Relaxed structures from a DFT study of these cases:
- the reaction OH* + EtOH → OEt* + H2O (EtOH = ethanol) on methylated amorphous SiO2 (a model of SiOCH), with 2.8 Si-CH3 and 1.4 OH per nm²
- the reaction EtOH → OEt* + H* (by O-H scission, opening one of the surface's Si-O bonds; EtOH = ethanol) on methylated amorphous SiO2 (a model of SiOCH), with 2.8 Si-CH3 and 1.4 OH per nm²
- ethanol adsorbed on methylated amorphous SiO2 (a model of SiOCH), with 2.8 Si-CH3 and 1.4 OH per nm²

They can include metastable forms and reference structures, such as a clean host or a free molecule. Learned potentials proposed many of the starting structures, and made any amorphous part.

A slab (C6H24O56Si29), relaxed in r2SCAN+rVV10 with the first 34 atoms held:
115
Lattice="12.0481 0 0 -0.1842 12.0409 0 0 0 30" pbc="T T F"
H 6.495 8.504 6
H 1.397 2.37 6.221
H 5.891 4.253 6.189
H 11.44 11.547 6.236
O 0.269 11.59 6.618
O 0.771 2.226 6.933
O 8.161 3.645 7.092
H 10.634 4.226 7.212
Si 6.606 3.958 7.436
Si 6.571 8.685 7.449
Si 0.771 0.764 7.654
O 7.192 10.182 7.744
H 2.94 4.14 7.884
Si 9.444 3.98 8.027
O 5.941 2.668 8.148
O 7.549 7.546 8.092
O 5.076 8.57 8.086
O 2.237 0.405 8.21
O 6.488 5.182 8.481
O 9.145 0.083 8.704
O 11.695 0.874 8.784
O 9.067 5.368 8.81
O 3.884 10.753 8.875
O 9.703 2.679 8.951
Si 7.654 6.183 8.968
Si 7.948 10.878 9
Si 3.326 0.06 9.346
Si 10.2 1.178 9.301
Si 4.285 9.267 9.312
O 8.806 9.659 9.647
O 2.968 8.441 9.835
O 6.863 11.426 10.101
O 5.329 9.28 10.562
O 2.308 11.819 10.685
Si 3.018 4.298 9.33
O 3.016 5.892 9.467
O 4.472 1.164 9.661
Si 5.368 2.513 9.67
O 4.386 3.745 9.99
O 1.805 3.596 10.15
O 7.307 6.462 10.517
Si 2.85 7.023 10.578
O 6.536 2.621 10.81
O 10.325 1.087 10.903
Si 9.201 9.481 11.213
O 1.406 6.787 11.283
O 11.727 3.262 11.537
O 10.678 10.03 11.482
O 4.134 7.032 11.583
Si 1.298 3.315 11.665
O 9.021 7.967 11.718
Si 7.092 11.467 11.715
Si 10.466 2.335 11.924
O 9.038 3.156 11.867
Si 4.969 8.4 11.918
Si 7.578 2.409 12.038
Si 7.676 7.09 11.952
Si 2.004 0.292 12.132
O 7.938 0.845 12.066
O 8.172 10.348 12.097
O 1.962 1.927 12.217
O 0.315 11.829 12.336
O 6.409 7.963 12.516
O 1.687 4.574 12.643
Si 1.156 6.122 12.748
O 5.861 11.271 12.744
Si 11.426 10.608 12.789
O 3.978 9.248 12.869
O 8.006 5.965 13.037
O 0.257 9.356 13.306
O 2.735 11.617 13.262
O 10.759 1.82 13.413
O 11.697 6.125 13.353
O 7.071 2.757 13.539
H 9.203 3.885 13.745
O 1.93 7.176 13.731
O 10.396 11.252 13.881
Si 3.354 10.278 13.957
Si 1.13 8.474 14.351
Si 5.962 11.252 14.411
Si 10.307 0.71 14.504
O 9.156 4.272 14.629
Si 8.5 5.771 14.579
H 7.063 9.121 14.704
H 8.274 10.394 14.727
O 6.22 0.732 14.931
O 8.771 1.022 14.858
Si 7.371 1.873 14.917
Si 11.306 6.465 14.938
O 2.26 9.499 14.88
O 9.717 6.796 14.965
O 4.527 10.718 14.95
H 1.003 1.422 15.138
C 7.27 10.135 15.05
H 6.227 5.472 15.432
O 0.068 7.835 15.39
H 0.612 11.741 15.52
H 11.417 4.141 15.733
C 7.096 6.062 15.725
H 6.814 7.116 15.684
C 0.552 0.718 15.85
O 11.177 0.892 15.85
H 0.886 5.018 16.027
C 11.844 5.095 16.043
H 7.238 10.14 16.142
C 7.213 2.782 16.5
H 6.297 3.372 16.535
H 8.063 3.424 16.709
H 7.347 5.827 16.76
H 11.545 5.289 17.076
C 1.082 0.958 17.241
H 2.165 0.82 17.255
H 7.146 2.025 17.285
H 0.854 1.974 17.566
H 0.632 0.259 17.945

A slab (C6H24O56Si29), relaxed in r2SCAN+rVV10 with the first 34 atoms held:
115
Lattice="12.0481 0 0 -0.1842 12.0409 0 0 0 30" pbc="T T F"
H 6.495 8.504 6
H 1.397 2.37 6.221
H 5.891 4.253 6.189
H 11.44 11.547 6.236
O 0.269 11.59 6.618
O 0.771 2.226 6.933
O 8.161 3.645 7.092
H 10.634 4.226 7.212
Si 6.606 3.958 7.436
Si 6.571 8.685 7.449
Si 0.771 0.764 7.654
O 7.192 10.182 7.744
H 2.94 4.14 7.884
Si 9.444 3.98 8.027
O 5.941 2.668 8.148
O 7.549 7.546 8.092
O 5.076 8.57 8.086
O 2.237 0.405 8.21
O 6.488 5.182 8.481
O 9.145 0.083 8.704
O 11.695 0.874 8.784
O 9.067 5.368 8.81
O 3.884 10.753 8.875
O 9.703 2.679 8.951
Si 7.654 6.183 8.968
Si 7.948 10.878 9
Si 3.326 0.06 9.346
Si 10.2 1.178 9.301
Si 4.285 9.267 9.312
O 8.806 9.659 9.647
O 2.968 8.441 9.835
O 6.863 11.426 10.101
O 5.329 9.28 10.562
O 2.308 11.819 10.685
Si 3.015 4.298 9.331
O 3.015 5.893 9.468
O 4.473 1.163 9.662
Si 5.367 2.514 9.67
O 4.382 3.743 9.991
O 1.799 3.602 10.15
O 7.307 6.466 10.516
Si 2.851 7.023 10.58
O 6.539 2.629 10.807
O 10.324 1.084 10.904
Si 9.203 9.482 11.212
O 1.409 6.79 11.29
O 11.728 3.253 11.55
O 10.683 10.028 11.474
O 4.136 7.033 11.584
Si 1.299 3.316 11.666
O 9.02 7.969 11.72
Si 7.092 11.468 11.715
Si 10.468 2.324 11.935
O 9.044 3.152 11.877
Si 4.97 8.402 11.919
Si 7.578 2.414 12.037
Si 7.675 7.093 11.952
Si 2.007 0.294 12.131
O 7.931 0.848 12.063
O 8.179 10.354 12.096
O 1.972 1.929 12.211
O 0.315 11.837 12.335
O 6.41 7.968 12.517
O 1.686 4.573 12.646
O 5.863 11.267 12.744
Si 1.157 6.121 12.754
Si 11.434 10.607 12.78
O 3.977 9.249 12.869
O 8 5.964 13.035
O 0.278 9.359 13.284
O 2.734 11.617 13.262
O 10.763 1.804 13.423
O 11.697 6.128 13.356
O 7.066 2.765 13.535
H 9.21 3.89 13.744
O 1.931 7.172 13.741
O 10.403 11.236 13.879
Si 3.354 10.28 13.957
Si 1.134 8.479 14.346
Si 5.961 11.255 14.411
Si 10.304 0.689 14.51
O 9.163 4.279 14.627
Si 8.499 5.774 14.576
H 7.045 9.122 14.727
H 8.271 10.381 14.715
O 8.762 1.016 14.834
H 1.371 1.804 14.821
O 6.211 0.739 14.925
Si 7.368 1.873 14.908
Si 11.299 6.482 14.936
O 2.263 9.5 14.882
O 9.709 6.809 14.956
O 4.527 10.721 14.95
C 7.268 10.138 15.054
H 6.22 5.493 15.43
O 0.059 7.856 15.38
H 0.431 11.533 15.511
C 7.101 6.061 15.731
H 6.839 7.121 15.718
H 11.415 4.17 15.767
O 11.122 0.837 15.889
C 1.42 1.467 15.858
H 2.431 1.098 16.047
H 0.88 5.057 16.044
C 0.408 0.376 16.126
C 11.838 5.131 16.06
H 7.25 10.159 16.147
H 1.234 2.326 16.504
C 7.227 2.78 16.494
H 6.326 3.392 16.528
H 8.093 3.401 16.702
H 7.355 5.796 16.757
H 11.539 5.345 17.088
H 0.446 0.058 17.17
H 7.141 2.024 17.278

A slab (C6H26O57Si29), relaxed in r2SCAN+rVV10 with the first 34 atoms held:
118
Lattice="12.0481 0 0 -0.1842 12.0409 0 0 0 30" pbc="T T F"
H 6.495 8.504 6
H 1.397 2.37 6.221
H 5.891 4.253 6.189
H 11.44 11.547 6.236
O 0.269 11.59 6.618
O 0.771 2.226 6.933
O 8.161 3.645 7.092
H 10.634 4.226 7.212
Si 6.606 3.958 7.436
Si 6.571 8.685 7.449
Si 0.771 0.764 7.654
O 7.192 10.182 7.744
H 2.94 4.14 7.884
Si 9.444 3.98 8.027
O 5.941 2.668 8.148
O 7.549 7.546 8.092
O 5.076 8.57 8.086
O 2.237 0.405 8.21
O 6.488 5.182 8.481
O 9.145 0.083 8.704
O 11.695 0.874 8.784
O 9.067 5.368 8.81
O 3.884 10.753 8.875
O 9.703 2.679 8.951
Si 7.654 6.183 8.968
Si 7.948 10.878 9
Si 3.326 0.06 9.346
Si 10.2 1.178 9.301
Si 4.285 9.267 9.312
O 8.806 9.659 9.647
O 2.968 8.441 9.835
O 6.863 11.426 10.101
O 5.329 9.28 10.562
O 2.308 11.819 10.685
Si 3.015 4.298 9.329
O 3.014 5.893 9.469
O 4.472 1.163 9.663
Si 5.366 2.515 9.67
O 4.381 3.743 9.99
O 1.798 3.6 10.144
O 7.304 6.464 10.516
Si 2.846 7.024 10.579
O 6.531 2.626 10.814
O 10.322 1.086 10.903
Si 9.195 9.482 11.215
O 1.399 6.796 11.279
O 11.72 3.259 11.532
O 10.669 10.035 11.488
O 4.128 7.034 11.588
Si 1.289 3.32 11.658
O 9.015 7.968 11.72
Si 7.089 11.471 11.715
Si 10.46 2.332 11.928
O 9.035 3.158 11.865
Si 4.968 8.399 11.915
Si 7.576 2.413 12.04
Si 7.673 7.088 11.953
Si 1.991 0.301 12.121
O 7.934 0.848 12.062
O 8.161 10.345 12.098
O 1.965 1.934 12.206
O 0.307 11.836 12.329
O 6.404 7.96 12.519
O 1.676 4.581 12.633
Si 1.145 6.129 12.743
O 5.854 11.283 12.743
Si 11.416 10.618 12.796
O 3.976 9.26 12.858
O 8 5.959 13.035
O 11.686 6.13 13.346
O 0.261 9.368 13.299
O 2.718 11.634 13.278
O 10.753 1.827 13.416
O 7.069 2.758 13.542
O 1.92 7.179 13.73
H 9.227 3.882 13.757
O 10.397 11.262 13.889
Si 3.349 10.274 13.951
Si 1.121 8.48 14.348
Si 5.956 11.263 14.41
Si 10.326 0.722 14.53
O 9.156 4.272 14.637
Si 8.494 5.766 14.578
H 7.049 9.127 14.69
H 8.261 10.401 14.738
O 8.769 1.011 14.844
H 4.008 2.493 14.752
H 2.582 3.542 14.808
O 6.213 0.743 14.934
Si 7.382 1.871 14.918
Si 11.296 6.472 14.932
O 2.26 9.499 14.874
O 4.511 10.742 14.944
H 2.36 0.629 14.972
O 9.706 6.798 14.959
C 7.254 10.137 15.049
C 3.309 3.005 15.418
H 6.213 5.483 15.415
O 0.054 7.844 15.382
O 1.806 1.09 15.614
H 11.518 4.132 15.671
C 7.089 6.055 15.724
H 6.822 7.114 15.703
H 0.092 0.921 15.823
O 11.162 0.915 15.882
H 3.876 3.735 16.003
C 11.845 5.106 16.035
H 0.888 5.113 16.104
H 7.212 10.13 16.141
C 2.62 2.022 16.339
C 7.235 2.778 16.504
H 6.341 3.402 16.532
H 8.106 3.389 16.723
H 7.334 5.797 16.754
H 3.351 1.473 16.942
H 1.935 2.531 17.018
H 11.453 5.241 17.046
H 7.134 2.022 17.287
